Relaxed structures: TaZr on amorphous ZrO2

The learned potential PET-MAD made the oxide and the electrode by melting and quenching. DFT then relaxed the atoms toward forces of 0.1 eV/Å.

A periodic stack of oxide and electrode (O84Ta30Zr71), relaxed in r2SCAN:
185
Lattice="10.5 0 0 0 10.5 0 0 0 25.8702" pbc="T T T"
Zr 2.742 2.403 0.137
Zr 0.845 6.089 0.1
Zr 3.467 9.442 0.103
O 3.024 7.39 0.204
Zr 8.88 9.447 0.396
Zr 9.547 2.486 0.704
O 7.784 7.688 0.777
O 10.429 7.893 0.867
O 10.223 0.428 1.049
O 10.416 4.357 0.966
Zr 6.195 1.081 1.133
O 4.572 2.848 1.208
O 3.004 0.623 1.313
O 7.355 2.755 1.336
O 4.874 8.709 1.392
O 4.516 5.782 1.615
O 7.365 9.951 1.743
O 1.801 2.615 1.988
Zr 6.182 4.407 1.974
O 1.648 6.07 2.043
O 2.109 8.968 2.02
Zr 3.451 7.32 2.429
Zr 6.616 8.071 2.422
Zr 1.274 0.362 2.459
O 7.054 6.06 2.681
O 9.861 2.543 2.863
Zr 0.448 7.699 2.933
O 5.378 1.045 3.023
Zr 0.638 4.271 3.006
O 9.832 6.069 3.148
Zr 3.555 2.583 3.274
O 10.399 9.586 3.434
O 4.939 4.077 3.575
O 5 7.805 3.777
O 7.446 3.923 4.002
O 2.313 0.966 4.138
O 2.283 3.938 4.075
O 2.166 7.394 4.114
O 7.819 8.081 4.105
O 7.903 0.667 4.187
Zr 8.268 5.875 4.461
Zr 8.825 2.448 4.734
O 9.986 4.291 4.855
Zr 5.963 0.732 4.954
Zr 9.004 9.629 5.065
O 4.427 2.181 5.26
Zr 5.796 3.905 5.437
O 6.247 6.002 5.436
O 10.191 0.909 5.498
O 10.226 7.71 5.513
O 4.475 9.946 5.639
Zr 5.557 8.005 5.759
O 6.942 2.22 6.046
Zr 2.849 0.536 6.071
Zr 1.819 7.295 6.115
O 6.94 9.662 6.08
O 3.872 7.296 6.625
O 1.916 9.294 6.606
Zr 10.196 4.393 6.918
O 1.687 5.328 6.943
O 5.104 4.38 7.404
Ta 10.182 1.051 7.472
Zr 7.046 5.763 7.473
Zr 9.45 7.594 7.548
O 3.212 1.845 7.603
Zr 3.013 3.889 7.713
Zr 7.68 9.885 8.049
Zr 7.916 2.568 8.053
Zr 3.935 7.029 8.736
Zr 1.366 9.194 8.697
Ta 1.03 6.101 9.045
Zr 2.318 1.304 9.426
Ta 8.88 5.207 9.459
Ta 0.14 3.158 9.577
Ta 6.66 7.621 9.646
Zr 5.68 4.325 9.705
Ta 9.511 0.536 10.202
Zr 5.871 1.169 10.371
Ta 3.926 9.361 10.523
Ta 2.792 4.426 10.599
Zr 9.672 8.015 10.698
Ta 8.132 2.824 11.161
Ta 2.113 7.404 11.374
Ta 0.102 5.273 11.745
Zr 4.841 6.69 11.735
Ta 1.208 10.105 11.717
Ta 6.932 9.194 11.787
Zr 7.683 5.871 11.98
Zr 3.337 1.796 12.499
Zr 0.377 2.442 12.532
Ta 5.375 3.992 12.58
Ta 8.776 0.254 13.055
Ta 6.003 1.077 13.203
Ta 2.461 4.766 13.305
Zr 3.809 9.334 13.338
Zr 9.231 7.845 13.682
Ta 7.841 3.116 13.839
Zr 1.557 7.396 14.266
Ta 1.188 10.396 14.519
Ta 4.298 6.355 14.591
Ta 7.01 5.59 14.698
Zr 6.368 8.531 14.733
Zr 10.082 4.806 14.838
Ta 1.894 2.659 15.185
Zr 4.9 3.353 15.216
Ta 9.791 1.78 15.492
Ta 4.056 0.627 15.745
Ta 6.985 0.927 15.782
Ta 9.158 9.624 15.843
Ta 3.328 8.49 16.39
Ta 7.868 3.66 16.654
Zr 2.319 5.517 16.791
Ta 0.659 8.204 16.936
Zr 8.674 6.75 17.005
Zr 1.304 0.467 17.338
Zr 5.552 5.764 17.255
Ta 3.055 2.872 17.588
Zr 0.051 3.439 17.784
Zr 5.914 9.213 17.833
O 6.971 7.25 18.123
Zr 5.702 2.039 18.161
Zr 8.65 0.753 18.284
O 6.731 4.073 18.32
O 10.153 7.47 18.744
O 5.275 0.241 19.183
O 4.931 6.082 19.296
O 2.084 5.97 19.41
Zr 3.396 7.564 19.396
O 1.277 0.661 19.548
O 3.505 2.259 19.717
O 7.32 1.631 19.801
Zr 3.894 4.427 19.827
Zr 0.305 9.248 19.756
Zr 7.994 3.596 19.914
O 10.282 3.705 19.93
Zr 3.393 0.213 20.043
Zr 0.055 5.914 20.105
Zr 6.835 6.977 20.202
O 5.224 8.452 20.17
O 8.431 5.656 20.349
O 9.06 10.174 20.313
Zr 1.47 2.556 20.632
O 2.245 8.956 20.584
O 5.772 3.793 20.694
Zr 6.713 10.274 20.676
O 2.718 4.033 21.396
O 10.406 7.904 21.389
O 7.395 8.381 21.572
O 5.771 6.274 21.765
O 3.352 7.069 21.772
O 4.833 10.321 21.801
O 2.481 1.038 21.945
O 8.085 3.259 22.124
O 0.465 5.495 22.092
Zr 4.953 8.057 22.481
Zr 9.121 9.409 22.519
O 7.329 0.085 22.623
Zr 6.034 4.367 22.568
Zr 1.713 7.924 22.645
O 0.663 3.052 22.686
O 9.582 0.872 23.087
Zr 9.452 4.512 23.202
O 7.631 5.465 23.25
Zr 2.269 4.515 23.292
O 0.676 9.534 23.309
O 5.792 2.353 23.407
Zr 4.226 0.945 23.453
Zr 1.047 1.162 23.57
O 4.33 4.94 23.597
Zr 7.79 1.727 23.687
O 3.481 8.91 23.689
O 3.068 2.64 23.906
O 1.723 6.472 24.055
O 5.645 7.347 24.342
O 8.584 8.625 24.358
O 8.887 3.204 24.685
O 2.6 0.477 24.781
O 9.603 5.907 24.769
Zr 7.615 6.689 24.904
O 5.079 0.356 25.339
O 0.754 2.204 25.332
Zr 4.37 5.925 25.433
O 7.973 0.824 25.545
O 2.54 4.609 25.546
O 6.359 5.269 25.829

A periodic stack of oxide and electrode (O84Ta30Zr71), relaxed in r2SCAN:
185
Lattice="10.5 0 0 0 10.5 0 0 0 26.0888" pbc="T T T"
Zr 6.641 5.628 0.024
O 5.301 7.117 -0.001
O 2.678 9.105 0.044
Zr 1.487 3.439 0.395
Zr 8.847 3.299 0.719
O 2.134 1.455 0.922
O 10.379 4.834 0.964
O 4.71 1.641 1.081
Zr 9.009 8.968 1.067
O 2.924 6.792 1.288
O 0.07 7.341 1.423
O 10.39 2.359 1.514
O 7.922 4.964 1.656
O 0.303 9.851 1.726
O 5.416 5.088 1.839
Zr 1.875 8.62 1.841
O 7.218 2.46 1.882
O 2.761 3.868 2.077
O 8.499 0.115 2.29
Zr 3.363 1.713 2.611
O 8.162 7.847 2.615
Zr 9.475 6.081 2.657
Zr 3.715 5.674 2.761
O 3.046 10.147 2.809
Zr 10.393 0.886 3.016
Zr 6.689 4.199 3.223
O 5.798 9.635 3.374
Zr 7.082 0.793 3.569
O 2.405 7.836 3.649
O 1.576 1.932 3.81
O 10.181 4.531 3.794
O 4.835 1.552 3.999
O 4.905 7.145 4.009
O 7.729 5.71 4.139
O 9.092 1.719 4.253
O 10.165 7.138 4.315
Zr 6.867 8.047 4.273
O 5.008 4.48 4.421
Zr 3.993 9.112 4.448
O 2.569 5.319 4.52
O 6.952 2.717 4.679
Zr 1.239 3.745 4.782
O 0.44 10.177 4.76
O 7.867 9.993 4.915
Zr 1.437 6.927 5.272
Zr 5.061 2.697 5.761
Zr 9.072 5.877 5.84
O 8.168 7.735 5.919
O 5.578 8.923 5.935
Zr 4.566 6.054 5.955
Zr 9.546 9.334 6.027
O 2.843 2.624 6.064
O 3.148 7.582 6.146
O 3.149 10.186 6.066
Zr 1.384 0.992 6.216
Zr 8.527 2.243 6.177
O 0.168 2.812 6.249
O 0.575 5.269 6.222
O 8.344 4.186 6.671
O 0.321 7.78 6.832
O 9.648 0.67 6.939
O 6.586 1.664 6.966
O 4.655 4.287 7.12
Zr 5.028 10.457 7.353
Zr 6.688 7.655 7.456
Zr 2.099 8.934 7.715
Zr 0.371 4.066 8.103
Zr 3.195 2.877 8.192
Ta 8.194 4.871 8.711
Zr 9.797 7.458 8.823
Zr 9.949 0.202 9.04
Zr 5.288 5.159 9.01
Zr 6.715 2.227 9.052
Ta 7.21 9.497 9.5
Zr 4.409 8.4 9.635
Ta 2.199 0.657 9.964
Zr 2.234 5.721 10.117
Ta 9.535 2.824 10.36
Ta 4.9 0.726 10.502
Ta 7.157 6.895 10.497
Ta 1.417 8.549 10.592
Ta 4.01 3.345 10.97
Ta 9.701 5.55 11.122
Ta 7.921 0.847 11.334
Ta 6.955 4.136 11.461
Ta 9.036 8.536 11.598
Ta 4.596 6.655 11.665
Ta 1.277 3.578 11.909
Zr 0.22 0.375 12.245
Ta 6.212 9.144 12.274
Ta 3.438 9.64 12.299
Ta 5.801 1.911 12.928
Zr 1.731 6.737 13.051
Zr 2.769 1.705 13.295
Zr 9.12 2.754 13.257
Zr 4.081 4.622 13.531
Zr 6.987 6.442 13.472
Zr 9.71 5.257 14.109
Zr 8.082 10.476 14.105
Ta 4.351 7.723 14.207
Zr 9.538 8.08 14.56
Zr 1.826 9.442 14.63
Ta 6.82 3.709 14.89
Ta 4.722 0.187 14.964
Ta 1.418 3.563 14.995
Ta 10.437 0.947 15.724
Ta 6.465 8.621 15.809
Ta 2.658 6.011 15.882
Ta 4.26 3.059 15.951
Ta 7.883 6.032 16.245
Ta 5.256 5.831 16.304
Ta 7.198 1.31 16.408
Ta 9.322 3.36 16.415
Ta 2.51 0.939 16.786
Zr 0.097 6.069 16.927
Zr 3.937 8.708 17.105
Zr 8.583 9.154 17.402
Zr 0.931 9.136 17.539
Zr 1.664 3.528 17.888
Zr 6.758 3.702 18.011
Zr 5.01 1.051 18.346
Zr 9.951 1.114 18.642
O 0.498 5.305 18.837
O 4.478 9.53 18.988
O 1.577 8.116 19.39
O 8.122 8.767 19.4
O 2.801 4.168 19.549
O 5.44 2.83 19.611
Zr 2.272 6.168 19.627
O 7.926 3.857 19.793
Zr 6.197 8.78 19.881
Zr 2.598 10.086 20.098
Zr 10.097 8.689 20.262
Zr 9.811 4.6 20.421
O 9.415 0.311 20.476
Zr 3.514 2.662 20.634
O 9.271 6.63 20.592
O 6.557 0.035 20.968
O 0.992 5.582 21.195
O 6.554 7.253 21.209
Zr 6.625 3.418 21.303
O 2.243 1.249 21.439
O 3.272 6.466 21.428
O 4.467 8.972 21.444
O 1.135 9.29 21.57
O 4.957 2.192 22.133
O 10.386 3.259 22.133
Zr 8.431 0.216 22.212
O 5.404 4.707 22.187
O 8.184 4.717 22.22
Zr 8.333 6.793 22.385
O 9.18 8.737 22.383
Zr 5.144 0.065 22.493
O 7.712 2.161 22.522
O 2.63 3.704 22.544
Zr 4.934 6.973 22.466
Zr 1.844 5.759 22.962
Zr 1.357 2.103 23.182
O 10.133 0.707 23.278
O 6.826 9.945 23.445
O 10.136 6.178 23.455
Zr 0.701 9.311 23.552
Zr 8.958 3.397 23.653
O 2.001 7.692 23.731
Zr 4.453 3.553 23.797
O 6.77 6.862 23.79
O 2.147 0.279 24.013
O 3.849 5.737 23.951
O 4.603 8.417 23.953
O 5.012 1.447 24.457
O 0.157 3.054 24.847
O 2.787 2.761 24.913
Zr 6.446 8.593 25.069
O 5.806 4.088 25.172
O 8.552 4.817 25.198
O 1.609 5.581 25.246
O 10.222 8.48 25.201
O 8.032 2.236 25.277
Zr 3.326 7.237 25.345
Zr 10.164 6.362 25.486
Zr 3.405 0.591 25.668
O 5.198 9.995 25.967
O 7.679 10.011 26.005
Zr 6.393 1.2 26.061
O 8.03 7.31 26.068

A periodic stack of oxide and electrode (O84Ta30Zr71), relaxed in r2SCAN:
185
Lattice="10.5 0 0 0 10.5 0 0 0 25.5695" pbc="T T T"
O 2.657 2.119 -0.002
Zr 3.653 4.077 0.097
O 9.166 3.3 0.162
Zr 7.207 2.231 0.342
O 1.488 8.213 0.377
O 9.418 8.937 0.659
O 0.614 0.78 0.784
O 8.331 0.629 0.865
O 2.603 5.588 0.973
O 7.772 5.863 0.988
O 5.849 0.205 1.073
O 10.364 5.963 1.317
Zr 5.681 6.734 1.437
O 3.165 10.388 1.446
O 1.005 3.4 1.56
O 7.111 8.291 1.703
O 4.347 8.189 1.789
O 7.002 3.244 2.072
Zr 9.33 4.16 2.056
Zr 2.199 1.683 2.171
Zr 8.975 7.316 2.168
Zr 9.737 0.067 2.251
O 3.692 3.521 2.264
Zr 2.134 8.669 2.278
O 9.536 2.207 2.881
O 0.023 8.562 2.923
Zr 5.073 9.9 2.885
Zr 2.072 4.848 2.962
O 1.297 0.093 3.207
O 5.651 5.998 3.23
O 8.498 5.565 3.281
O 2.126 6.881 3.302
Zr 5.427 2.792 3.396
O 3.945 1.186 3.457
O 6.383 1.03 3.664
O 0.182 4.504 3.728
O 3.407 9.164 4.012
O 1.755 2.444 4.075
O 9.022 10.453 4.117
O 6.26 9.028 4.313
O 8.64 7.672 4.409
Zr 6.604 6.978 4.728
Zr 10.272 2.387 4.762
O 2.885 5.08 4.99
Zr 2.591 0.448 5.07
Zr 9.537 5.646 5.139
O 5.411 3.34 5.244
Zr 7.158 0.159 5.314
Zr 2.773 7.279 5.291
Zr 10.132 8.998 5.252
O 7.558 5.408 5.697
O 0.46 7.01 5.661
O 4.767 7.156 5.693
O 1.706 9.117 5.804
O 0.593 0.925 5.946
O 8.262 1.956 5.888
O 10.178 3.889 6.107
O 3.337 1.956 6.425
O 8.714 9.932 6.48
Zr 3.744 4.032 6.562
Zr 6.806 2.954 7.107
O 5.582 4.762 7.34
Zr 5.013 7.99 7.579
Ta 9.283 1.124 7.704
Zr 7.627 5.899 7.722
Ta 10.386 7.167 7.726
Zr 1.669 1.628 7.793
Ta 2.368 9.105 7.859
Zr 4.608 0.598 7.971
O 2.018 3.862 7.984
Ta 8.243 8.76 8.061
Zr 10.373 4.224 8.175
Zr 2.184 6.243 8.973
Zr 5.142 5.111 9.322
Ta 0.232 9.374 9.506
Ta 7.793 0.51 9.674
Ta 8.106 3.566 9.818
Ta 5.592 2.397 10.055
Zr 2.531 3.414 10.164
Ta 9.023 6.452 10.157
Ta 10.352 1.805 10.265
Zr 6.419 7.634 10.286
Ta 2.755 0.763 10.523
Zr 3.297 8.462 10.627
Ta 5.529 10.301 11.087
Ta 10.218 4.405 11.626
Ta 0.575 7.188 11.701
Zr 3.271 5.718 11.798
Zr 8.323 9.131 12.036
Zr 6.521 4.582 12.12
Zr 7.994 1.882 12.29
Zr 0.498 10.229 12.309
Ta 4.649 2.142 12.545
Ta 5.529 7.775 12.926
Zr 1.492 2.413 13.113
Ta 3.322 10.271 13.131
Ta 8.574 6.32 13.203
Zr 2.581 7.615 13.917
Ta 6.078 10.481 13.94
Zr 3.825 4.311 14.197
Ta 0.81 5.569 14.354
Ta 10.138 8.354 14.379
Ta 9.425 3.653 14.642
Ta 8.789 0.59 14.864
Zr 6.646 2.656 14.985
Zr 6.163 5.747 15.073
Ta 7.318 8.401 15.192
Ta 3.888 1.463 15.271
Zr 1.191 0.156 15.43
Zr 4.363 8.791 15.779
Ta 1.852 3.179 15.914
Ta 8.994 6.341 16.057
Ta 3.178 5.939 16.474
Zr 1.039 7.724 16.794
Ta 9.193 9.354 16.998
Zr 4.837 3.802 17.126
Ta 0.365 4.726 17.248
Zr 6.375 0.043 17.278
Zr 7.997 3.769 17.442
Zr 9.867 1.64 17.525
Zr 6.084 7.206 17.856
O 1.763 6.18 18.211
Zr 2.695 1.591 18.283
O 10.106 8.312 18.708
O 2.264 10.054 18.753
O 4.693 0.756 18.919
O 3.834 3.31 19.027
O 6.516 3.802 18.997
Zr 4.076 9.165 19.038
O 6.201 9.165 19.109
O 0.671 1.566 19.347
Zr 3.346 5.408 19.398
O 4.539 7.17 19.613
Zr 0.491 9.933 19.739
Zr 0.234 6.48 19.827
O 7.092 6.538 19.834
Zr 8.068 8.716 19.843
Zr 5.423 2.309 20.07
Zr 0.127 3.356 20.371
O 1.696 7.877 20.549
Zr 7.754 4.571 20.576
O 1.678 4.909 20.588
O 9.027 10.283 20.83
O 9.678 5.116 20.916
O 9.425 7.63 21.077
O 4.174 5.309 21.345
O 3.687 9.957 21.345
O 3.948 2.362 21.446
O 8.973 2.667 21.542
Zr 5.658 6.731 21.454
O 6.405 0.981 21.584
O 6.297 3.581 21.555
O 1.141 10.244 21.659
O 6.911 8.565 21.758
O 1.418 2.793 22.196
Zr 2.534 1.058 22.297
Zr 8.565 0.946 22.426
Zr 2.289 8.39 22.396
Zr 2.561 4.56 22.5
O 7.328 5.947 22.486
O 4.387 7.899 22.497
Zr 5.404 9.782 22.515
Zr 8.824 7.648 22.983
Zr 5.615 2.571 23.165
O 2.212 6.431 23.26
O 4.324 0.95 23.401
O 0.404 8.11 23.547
O 4.074 3.885 23.654
O 8.811 9.598 23.748
O 10.293 1.199 23.865
O 2.289 10.069 23.948
O 7.084 1.007 24.033
O 7.064 3.575 24.239
O 9.527 6.041 24.189
O 1.545 4.328 24.509
O 7.321 7.59 24.54
O 5.403 9.428 24.515
Zr 7.544 5.478 24.634
Zr 0.264 9.797 24.74
Zr 0.961 6.395 25.086
Zr 0.545 2.627 25.163
Zr 4.213 0.442 25.386
O 5.156 2.369 25.488
Zr 7.348 9.487 25.46
O 5.322 5.377 25.566

A periodic stack of oxide and electrode (O84Ta30Zr71), relaxed in r2SCAN:
185
Lattice="10.5 0 0 0 10.5 0 0 0 25.9273" pbc="T T T"
O 8.406 3.249 0.142
O 5.842 4.006 0.056
Zr 7.509 5.404 0.126
Zr 6.982 8.864 0.181
O 7.84 0.192 0.252
Zr 6.595 2.008 0.347
Zr 4.127 5.856 0.392
O 2.124 6.153 0.541
O 10.2 1.495 1.003
O 0.396 3.97 1.108
O 3.889 7.95 1.109
O 2.351 0.056 1.33
O 8.04 7.452 1.301
O 10.227 9.322 1.421
O 3.352 4.242 1.732
O 5.159 1.651 1.825
O 0.066 6.662 1.777
O 8.02 4.769 2.136
O 5.492 6.086 2.057
Zr 9.316 3.088 2.222
O 6.012 9.259 2.229
O 7.581 1.958 2.258
Zr 1.549 5.257 2.327
Zr 0.775 0.42 2.48
Zr 9.352 8.03 2.834
Zr 4.673 7.883 2.945
Zr 3.868 2.688 3.004
Zr 6.56 0.519 3.205
O 2.132 1.708 3.461
Zr 6.686 5.33 3.537
O 2.86 6.714 3.452
O 0.008 4.276 3.637
O 8.257 9.706 3.581
O 10.004 1.708 3.67
O 5.335 3.858 3.962
O 0.399 9.555 4.008
O 8.085 6.792 4.232
O 3.681 9.167 4.163
O 2.557 4.1 4.328
O 0.161 7.046 4.282
O 4.971 1.182 4.448
O 5.439 6.656 4.686
Zr 1.876 8.214 4.678
O 7.487 1.266 4.962
Zr 1.01 2.726 5.018
Zr 9.611 5.517 5.084
Zr 9.114 0.121 5.248
O 7.736 4.332 5.19
Zr 3.705 5.512 5.297
Zr 6.219 2.773 5.701
O 0.283 1.015 5.999
O 2.254 6.71 6.021
Zr 4.264 10.34 6.009
O 10.322 3.977 6.345
Zr 7.135 7.433 6.27
O 4.605 4.04 6.444
O 5.601 8.859 6.408
O 2.364 9.292 6.376
O 8.321 9.208 6.489
O 9.076 6.354 6.878
O 5.332 1.416 7.138
Zr 1.481 0.308 7.539
Zr 8.299 4.319 7.538
Zr 3.455 2.652 7.659
Zr 2.367 7.483 7.963
Zr 5.39 5.136 8.148
Ta 0.657 3.416 8.219
Ta 5.315 8.314 8.416
Ta 6.728 2.209 8.618
Zr 7.966 9.666 8.581
Zr 9.94 6.646 8.931
Ta 4.837 0.433 9.264
Ta 9.388 1.607 9.524
Ta 2.366 5.006 9.568
Ta 7.133 6.79 9.819
Ta 0.292 9.535 9.774
Zr 1.835 1.573 10.287
Zr 3.039 9.139 10.265
Zr 4.632 3.237 10.627
Zr 7.66 4.066 10.636
Ta 4.392 6.457 10.628
Ta 7.079 1.184 11.219
Zr 0.297 4.177 11.264
Ta 1.282 7.127 11.312
Zr 6.134 8.671 11.638
Zr 9.08 9.086 11.725
Ta 4.482 0.372 12.112
Ta 8.812 6.297 12.112
Zr 9.913 1.416 12.62
Ta 1.571 9.883 12.781
Ta 2.54 2.174 12.922
Zr 3.161 4.943 12.868
Ta 5.996 5.8 12.927
Ta 3.398 7.89 13.051
Ta 5.548 2.627 13.446
Zr 8.188 3.719 13.59
Ta 7.222 0.187 13.865
Zr 0.479 6.831 14.118
Ta 0.641 3.77 14.249
Ta 7.841 7.496 14.344
Ta 9.892 9.63 14.634
Ta 4.181 0.388 14.857
Zr 5.276 8.189 14.912
Ta 1.276 1.184 15.19
Ta 3.426 3.078 15.366
Ta 5.832 4.624 15.505
Ta 2.199 9.002 15.499
Ta 9.074 1.688 15.565
Zr 8.884 5.132 15.96
Zr 3.089 6.018 15.962
Zr 7.724 9.524 16.548
Zr 6.311 2.022 16.975
Zr 1.16 3.623 17.242
Ta 10.094 7.376 17.169
Zr 6.446 6.651 17.351
Zr 0.06 10.198 17.443
Zr 3.089 1.104 17.708
Ta 4.196 3.966 17.77
Zr 5.159 9.489 17.831
Zr 2.414 7.946 18.146
O 7.019 2.31 19.027
O 0.183 3.583 19.136
O 9.756 6.954 19.138
O 6.734 6.187 19.34
Zr 7.815 0.358 19.536
O 10.225 10.471 19.544
O 4.311 8.012 19.591
O 2.528 1.06 19.761
O 4.702 4.309 19.824
O 5.959 9.927 19.79
O 1.633 7.048 19.949
Zr 6.872 4.133 19.97
Zr 0.487 1.784 20.064
Zr 0.208 5.383 20.061
Zr 3.676 6.157 20.338
Zr 0.087 8.579 20.286
Zr 6.478 7.894 20.476
Zr 3.804 9.995 20.546
Zr 3.416 2.793 20.628
O 8.342 8.989 20.672
O 9 1.765 20.804
O 2.225 4.675 20.785
O 8.629 4.844 20.822
O 2.022 9.335 21.271
O 5.403 6.341 21.552
O 4.281 1.167 21.783
O 1.559 2.246 21.763
O 6.567 3.326 21.89
O 0.196 5.531 22.12
O 4.982 8.951 22.114
O 7.067 0.233 22.178
O 3.035 6.87 22.233
O 7.671 7.197 22.428
O 10.388 8.576 22.408
Zr 8.136 1.973 22.611
O 3.666 3.669 22.561
Zr 8.709 5.426 22.82
Zr 2.091 5.176 22.947
Zr 8.413 9.146 22.869
Zr 1.982 8.483 23.157
Zr 5.272 7.241 23.44
Zr 5.347 0.191 23.459
O 9.314 3.424 23.45
Zr 2.49 1.911 23.574
O 9.146 0.45 23.678
Zr 5.394 3.705 23.729
O 3.064 10.364 23.821
O 7.029 5.026 23.95
O 6.586 8.978 24.036
O 1.264 6.712 24.081
O 6.664 1.917 24.163
O 1.633 3.763 24.346
O 4.208 5.412 24.291
O 4.272 2.102 24.502
O 3.707 8.022 24.45
O 0.832 1.373 24.682
O 9.324 5.762 25.03
O 9.019 8.574 24.957
O 1.17 9.051 25.124
Zr 10.404 3.129 25.225
O 6.063 6.897 25.501
Zr 9.97 10.398 25.503
O 5.211 10.308 25.604
Zr 0.215 7.204 25.728
Zr 3.328 9.567 25.865

A periodic stack of oxide and electrode (O84Ta30Zr71), relaxed in r2SCAN:
185
Lattice="10.5 0 0 0 10.5 0 0 0 25.3409" pbc="T T T"
Zr 2.249 2.828 0.18
Zr 9.879 0.303 0.32
Zr 2.201 8.082 0.334
Zr 7.587 2.789 0.581
O 3.163 4.623 0.615
Zr 9.824 5.709 0.693
O 3.636 9.498 0.916
O 1.013 9.576 0.921
O 3.657 1.604 1.061
O 6.067 6.898 1.077
O 6.313 9.531 1.14
O 0.968 1.595 1.15
O 0.795 4.22 1.427
O 0.789 6.929 1.489
O 5.863 4.221 1.564
O 8.669 4.276 1.581
O 3.413 7.027 1.671
O 8.943 1.588 1.837
O 6.456 1.725 1.948
O 9.004 9.533 1.885
Zr 2.436 0.295 2.315
O 8.831 6.669 2.326
Zr 5.015 8.366 2.254
Zr 2.362 5.348 2.475
Zr 7.062 5.687 2.485
Zr 7.53 0.21 2.787
Zr 10.336 2.918 2.847
O 3.505 3.812 3.022
Zr 10.021 8.2 3.094
Zr 5.437 2.971 3.274
O 3.591 9.348 3.454
O 1.279 1.642 3.628
O 1.02 9.565 3.617
O 3.872 1.422 3.674
O 5.811 6.805 3.689
O 6.199 9.385 3.723
O 6.983 4.259 3.897
O 1.184 4.304 4.005
O 8.964 0.408 4.341
O 2.951 6.224 4.406
O 6.369 1.36 4.463
O 9.233 3.136 4.495
O 0.611 7.17 4.604
O 8.65 8.11 4.615
Zr 2.75 2.848 4.803
Zr 4.701 10.487 5.011
Zr 2.331 8.336 5.064
O 4.764 3.808 5.154
Zr 0.426 0.389 5.33
Zr 6.763 7.987 5.3
O 2.506 10.387 5.512
O 4.535 8.211 5.6
Zr 8.154 4.348 5.729
Zr 4.508 5.876 5.744
Zr 1.293 5.532 5.855
Zr 7.837 1.057 5.967
O 1.148 2.358 6.022
O 6.722 5.957 6.035
O 9.651 5.67 6.223
O 3.96 1.62 6.274
O 6.491 9.917 6.302
Zr 9.893 7.923 6.461
O 7.001 2.858 6.697
O 2.996 4.376 6.691
O 9.37 10.062 6.755
Zr 4.859 3.161 7.311
Ta 2.839 0.325 7.505
Zr 4.848 8.664 7.699
Ta 0.591 2.596 7.883
Ta 7.738 9.491 8.114
Zr 6.816 6.53 8.154
Zr 1.767 7.601 8.333
Zr 9.959 5.296 8.371
Ta 0.069 10.491 8.52
Zr 8.058 2.701 8.637
Ta 2.412 4.556 8.746
Zr 5.686 0.796 9.618
Ta 2.82 2.054 9.85
Ta 9.626 7.895 9.75
Ta 5.253 3.656 10.118
Zr 3.164 9.565 10.072
Zr 4.368 6.459 10.478
Zr 6.554 8.576 10.583
Ta 8.801 10.402 10.645
Zr 10.485 2.16 10.735
Zr 7.628 5.547 10.837
Ta 1.611 7.031 11.431
Zr 10.309 4.973 11.546
Zr 7.431 2.636 11.679
Ta 0.94 9.687 11.729
Ta 2.794 4.146 11.782
Zr 4.419 1.503 12.395
Ta 9.154 7.831 12.44
Ta 5.494 4.537 12.712
Ta 3.798 8.928 12.661
Ta 1.546 1.857 12.983
Zr 7.155 10.352 13.026
Ta 6.138 7.352 13.184
Ta 3.408 6.349 13.595
Ta 9.276 2.729 13.801
Ta 8.29 5.389 13.912
Ta 10.07 10.362 13.973
Ta 0.866 7.787 14.268
Zr 0.844 4.831 14.378
Ta 6.407 2.88 14.709
Zr 3.471 3.32 14.725
Ta 2.37 10.257 14.678
Ta 5.426 0.165 14.978
Zr 8.141 8.312 15.141
Ta 5.919 5.789 15.336
Zr 4.506 8.28 15.554
Ta 8.3 0.918 15.841
Zr 0.587 1.971 15.94
Zr 8.498 3.918 16.757
Ta 10.399 6.159 16.818
Zr 2.63 6.544 16.759
Zr 3.594 1.102 16.93
Zr 10.341 9.603 16.967
Ta 6.255 1.931 17.26
Ta 1.729 3.967 17.387
Zr 4.782 4.26 17.408
Zr 7.747 6.752 17.712
Zr 6.758 9.708 17.719
O 3.069 0.103 18.733
O 9.83 6.797 18.702
O 0.098 0.366 18.808
O 2.987 7.125 18.773
Zr 8.865 1.441 18.908
O 6.837 0.926 19.104
Zr 1.768 1.535 19.419
O 8.627 3.577 19.395
O 4.845 4.723 19.449
O 1.609 3.675 19.46
O 5.438 9.275 19.498
O 7.002 6.481 19.59
Zr 10.269 4.797 19.744
Zr 3.369 8.832 19.731
Zr 2.962 5.329 19.83
Zr 6.766 4.396 20.011
O 8.486 8.819 20.422
O 3.611 1.966 20.468
Zr 10.231 7.795 20.525
O 1.403 9.024 20.454
Zr 5.363 0.789 20.669
O 1.227 6.221 20.824
Zr 6.55 8.023 20.815
O 6.316 2.631 20.942
O 4.465 7.376 21.127
O 9.218 6.099 21.335
O 9.076 1.067 21.494
O 1.376 1.449 21.602
O 0.175 3.894 21.584
O 3.558 9.767 21.616
O 6.62 10.042 21.718
O 2.969 4.517 21.783
O 6.508 5.077 21.972
Zr 3.114 2.55 22.359
O 10.296 8.686 22.395
Zr 8.558 9.852 22.439
Zr 1.457 10.019 22.381
O 4.91 1.455 22.654
O 8.346 3.516 22.711
Zr 1.297 5.279 22.736
O 7.391 7.762 22.731
Zr 10.017 2.376 22.791
Zr 6.298 3.101 22.954
Zr 3.982 7.965 23.001
Zr 8.194 5.683 23.071
O 0.063 0.4 23.666
O 1.469 3.363 23.69
O 4.46 3.727 23.807
O 2.461 6.644 23.881
O 2.432 9.083 23.856
O 10.168 5.346 24.033
O 5.218 9.308 23.991
O 2.847 1.301 24.056
O 5.26 6.792 24.056
O 8.305 9.73 24.499
O 6.367 1.742 24.633
O 6.922 4.417 24.587
Zr 4.643 0.598 24.765
O 9.188 2.156 24.773
Zr 6.865 8.229 24.875
O 8.318 6.728 24.952
Zr 4.986 5.148 25.18
